Relaxed structures: Pnnm Zr2Se(100) on P63/mmc CaIn2P2(0001)

2 cells of Zr2Se(100) on 8 of CaIn2P2(0001), with [001] along [1-100]; the film is strained by +2.1% and −3.4% in the plane and +0.8% along its normal. The learned potential PET-MAD placed the film on the substrate, for up to three pairs of terminations. DFT then relaxed up to 6 Å on each side of the interface, with the rest of the substrate held and the rest of the film rigid, and the same atoms of each slab alone.

The interface (24 Ca, 48 In, 48 P, 24 Se and 48 Zr atoms), relaxed in r2SCAN+rVV10:
192
Lattice="0 6.9899 0 -16.1424 0 0 0 0 51.2" pbc="T T F"
In -14.125 1.164 6.787
In -10.089 1.164 6.787
In -6.054 1.164 6.787
In -2.018 1.164 6.787
In -12.107 4.659 6.787
In -8.072 4.659 6.787
In -4.036 4.659 6.787
In 0 4.659 6.787
P -12.106 2.332 8.044
P -8.07 2.332 8.044
P -4.035 2.332 8.044
P 0.001 2.332 8.044
P -14.124 5.827 8.044
P -10.088 5.827 8.044
P -6.053 5.827 8.044
P -2.017 5.827 8.044
Ca -16.141 0.003 9.772
Ca -12.105 0.003 9.772
Ca -8.069 0.003 9.772
Ca -4.034 0.003 9.772
Ca -14.123 3.498 9.772
Ca -10.087 3.498 9.772
Ca -6.052 3.498 9.772
Ca -2.016 3.498 9.772
P -14.125 1.165 11.589
P -10.089 1.165 11.589
P -6.053 1.165 11.589
P -2.018 1.165 11.589
P -12.107 4.66 11.589
P -8.071 4.66 11.589
P -4.036 4.66 11.589
P 0 4.66 11.589
In -12.107 2.33 12.766
In -8.071 2.33 12.766
In -4.036 2.33 12.766
In 0 2.33 12.766
In -14.125 5.825 12.766
In -10.089 5.825 12.766
In -6.053 5.825 12.766
In -2.018 5.825 12.766
In -12.107 2.33 15.546
In -8.071 2.33 15.546
In -4.036 2.33 15.546
In 0 2.33 15.546
In -14.125 5.825 15.546
In -10.089 5.825 15.546
In -6.053 5.825 15.546
In -2.018 5.825 15.546
P -14.125 1.165 16.722
P -10.089 1.165 16.722
P -6.053 1.165 16.722
P -2.018 1.165 16.722
P -12.107 4.66 16.722
P -8.071 4.66 16.722
P -4.036 4.66 16.722
P 0 4.66 16.722
Ca -12.107 0 18.511
Ca -8.071 0 18.511
Ca -4.036 0 18.511
Ca 0 0 18.511
Ca -14.125 3.495 18.511
Ca -10.089 3.495 18.511
Ca -6.053 3.495 18.511
Ca -2.018 3.495 18.511
P -12.107 2.33 20.3
P -8.071 2.33 20.3
P -4.036 2.33 20.3
P 0 2.33 20.3
P -14.125 5.825 20.3
P -10.089 5.825 20.3
P -6.053 5.825 20.3
P -2.018 5.825 20.3
In -14.125 1.165 21.477
In -10.089 1.165 21.477
In -6.053 1.165 21.477
In -2.018 1.165 21.477
In -12.107 4.66 21.477
In -8.071 4.66 21.477
In -4.036 4.66 21.477
In 0 4.66 21.477
In -14.125 1.165 24.256
In -10.089 1.165 24.256
In -6.053 1.165 24.256
In -2.018 1.165 24.256
In -12.107 4.66 24.256
In -8.071 4.66 24.256
In -4.036 4.66 24.256
In 0 4.66 24.256
P -12.107 2.33 25.433
P -8.071 2.33 25.433
P -4.036 2.33 25.433
P 0 2.33 25.433
P -14.125 5.825 25.433
P -10.089 5.825 25.433
P -6.053 5.825 25.433
P -2.018 5.825 25.433
Ca -2.095 3.518 27.126
Ca -16.13 6.988 27.085
Ca -13.985 3.532 27.175
Ca -4.115 6.949 27.217
Ca -12.002 0.02 27.252
Ca -10.001 3.474 27.272
Ca -6.148 3.45 27.297
Ca -8.044 6.923 27.355
P -16.114 4.722 28.672
P -2.076 1.029 28.981
P -10.002 1.16 29.025
P -11.857 4.722 29.044
P -4.174 4.659 28.984
P -13.963 1.26 29.108
P -8.06 4.566 29.179
P -6.138 1.034 29.339
In -0.021 2.34 29.511
In -4.071 2.313 29.93
In -14.004 5.788 29.953
In -2.038 5.559 30.148
In -11.795 2.483 30.364
In -9.877 5.955 30.503
In -8.212 2.289 30.642
In -6.171 5.623 30.68
Se -16.139 3.359 31.975
Se -0.058 6.951 31.97
Zr -13.996 1.532 32.222
Se -3.728 3.377 32.529
Se -3.697 6.928 32.59
Zr -14.291 5.118 32.715
Zr -10.647 1.635 33.147
Zr -1.682 5.136 33.151
Zr -1.696 1.638 33.288
Zr -10.646 5.077 33.35
Zr -8.047 6.771 33.464
Zr -8.107 3.424 33.596
Zr -5.4 5.139 33.787
Zr -5.383 1.635 33.871
Se -12.698 3.325 33.927
Se -12.648 6.881 33.916
Zr -15.604 3.276 34.642
Zr -15.605 6.926 34.642
Zr -3.156 3.367 35.355
Zr -3.149 6.858 35.362
Se -6.05 3.382 35.837
Se -6.051 6.856 35.837
Zr -13.298 1.603 35.947
Zr -10.627 3.34 35.932
Zr -13.345 5.112 35.935
Zr -10.627 6.875 35.918
Zr -8.113 1.614 36.344
Zr -8.146 5.122 36.332
Zr -0.902 1.619 36.811
Zr -0.916 5.103 36.84
Se -14.995 3.364 37.288
Se -15.006 6.856 37.293
Zr -4.607 1.616 37.495
Zr -4.607 5.111 37.495
Se -10.643 1.611 38.038
Se -10.643 5.106 38.038
Se -2.577 3.363 38.111
Se -2.577 6.857 38.111
Zr -12.674 3.361 38.652
Zr -12.674 6.856 38.652
Se -6.936 1.615 38.922
Se -6.936 5.11 38.922
Zr -8.987 3.361 39.395
Zr -8.987 6.856 39.395
Zr -0.088 3.364 39.723
Zr -0.088 6.859 39.723
Se -14.118 1.614 40.243
Zr -2.628 1.615 40.2
Se -14.118 5.109 40.243
Zr -2.628 5.11 40.2
Zr -5.338 3.361 40.264
Zr -5.338 6.856 40.264
Zr -11.206 1.611 40.84
Zr -11.206 5.106 40.84
Zr -7.62 1.614 41.63
Zr -7.62 5.109 41.63
Zr -13.368 3.36 42.194
Zr -13.368 6.855 42.194
Se -4.665 1.616 42.311
Zr -0.006 1.615 42.267
Se -4.665 5.111 42.311
Zr -0.006 5.11 42.267
Zr -2.505 3.362 42.67
Zr -2.505 6.856 42.67
Zr -9.809 3.361 43.067
Zr -9.809 6.856 43.067
Se -11.852 1.615 43.642
Zr -6.29 3.359 43.623
Se -11.852 5.11 43.642
Zr -6.29 6.854 43.623
Se -8.181 1.614 44.461
Se -8.181 5.109 44.461

The strained slab of Pnnm Zr2Se(100) alone (24 Se and 48 Zr atoms), relaxed in r2SCAN+rVV10:
72
Lattice="0 6.9899 0 -16.1424 0 0 0 0 25.92" pbc="T T F"
Se -16.135 3.311 6.567
Se -16.135 6.805 6.567
Zr -14.214 1.563 7.372
Se -3.659 3.311 7.368
Zr -14.214 5.058 7.373
Se -3.659 6.806 7.368
Zr -1.617 1.563 7.95
Zr -1.617 5.058 7.95
Zr -10.437 1.562 8.32
Zr -10.439 5.057 8.32
Se -12.617 3.31 8.74
Zr -7.955 3.316 8.682
Se -12.617 6.805 8.74
Zr -7.955 6.799 8.682
Zr -5.187 1.563 8.822
Zr -5.186 5.058 8.822
Zr -15.575 3.311 9.389
Zr -15.575 6.806 9.389
Zr -3.042 3.311 10.191
Zr -3.042 6.806 10.191
Zr -13.308 1.562 10.768
Zr -10.598 3.308 10.825
Se -5.942 3.311 10.793
Zr -13.308 5.058 10.768
Zr -10.598 6.804 10.825
Se -5.942 6.806 10.793
Zr -8.05 1.562 11.28
Zr -8.051 5.057 11.282
Zr -0.822 1.563 11.642
Zr -0.822 5.058 11.642
Se -14.928 3.311 12.122
Se -14.928 6.806 12.122
Zr -4.503 1.564 12.375
Zr -4.503 5.059 12.375
Se -10.539 1.56 12.918
Se -10.539 5.055 12.918
Se -2.473 3.311 12.991
Se -2.473 6.806 12.991
Zr -12.57 3.309 13.532
Zr -12.57 6.804 13.532
Se -6.832 1.563 13.802
Se -6.832 5.058 13.802
Zr -8.883 3.309 14.275
Zr -8.883 6.804 14.275
Zr -16.126 3.312 14.603
Zr -16.126 6.807 14.603
Se -14.013 1.563 15.123
Zr -2.523 1.563 15.079
Zr -5.234 3.31 15.144
Se -14.013 5.058 15.123
Zr -2.523 5.058 15.079
Zr -5.234 6.805 15.144
Zr -11.102 1.56 15.72
Zr -11.102 5.055 15.72
Zr -7.516 1.562 16.51
Zr -7.516 5.057 16.51
Zr -16.044 1.563 17.147
Zr -13.264 3.308 17.074
Zr -16.044 5.058 17.147
Zr -13.264 6.803 17.074
Se -4.561 1.564 17.191
Se -4.561 5.059 17.191
Zr -2.401 3.31 17.55
Zr -2.401 6.805 17.55
Zr -9.704 3.31 17.947
Zr -9.704 6.805 17.947
Se -11.748 1.564 18.522
Zr -6.186 3.308 18.503
Se -11.748 5.059 18.522
Zr -6.186 6.803 18.503
Se -8.077 1.563 19.341
Se -8.077 5.058 19.341
